Relaxed surfaces of Y3CuO6 (P-1)

Miller indices refer to the conventional cell with roughly a = 3.6 Å, b = 5.4 Å, c = 6.9 Å, alpha = 90.7°, beta = 102.4°, gamma = 91.6°. A slab's termination, or an adsorbate's site, needn't be the most stable one. Unless it was free, the lattice is the bulk crystal's, which may come from another functional.

A (1-10) slab (4 Cu, 24 O and 12 Y atoms), relaxed in r2SCAN+U:
40
Lattice="6.3974 0 0 -0.9268 6.7641 0 0 0 26.1284" pbc="T T F"
O 1.961 4.392 7.702
O 5.257 6.271 7.85
O 3.281 2.275 8.283
Y 4.032 4.525 8.426
Cu 1.527 2.867 8.597
Y 0.887 6.09 8.659
Y 5.191 1.25 8.847
O -0.231 3.538 8.947
O 3.075 6.288 9.423
O 1.043 1.34 9.539
O 3.844 3.902 10.659
O 0.773 5.695 10.789
O 5.085 1.678 11.148
Y -0.393 3.928 11.343
Cu 3.376 2.368 11.566
Y 2.919 5.753 11.597
Y 0.758 0.768 11.784
O 1.683 3.047 12.001
O 5.056 5.759 12.353
O 2.924 0.862 12.52
O 5.757 3.365 13.608
O 2.699 5.233 13.776
O 0.601 1.181 14.128
Y 1.526 3.46 14.344
Y 4.836 5.239 14.532
Cu 5.306 1.86 14.563
Y 2.677 0.3 14.786
O 3.597 2.55 14.98
O 0.584 5.297 15.339
O 4.838 0.326 15.469
O 1.242 2.887 16.59
O 4.679 4.704 16.705
O 2.515 0.689 17.181
Y 3.49 2.978 17.281
Cu 0.757 1.361 17.531
Y 0.47 4.901 17.47
Y 3.723 6.466 17.703
O 5.4 1.953 17.845
O 2.497 4.721 18.278
O -0.604 6.6 18.426
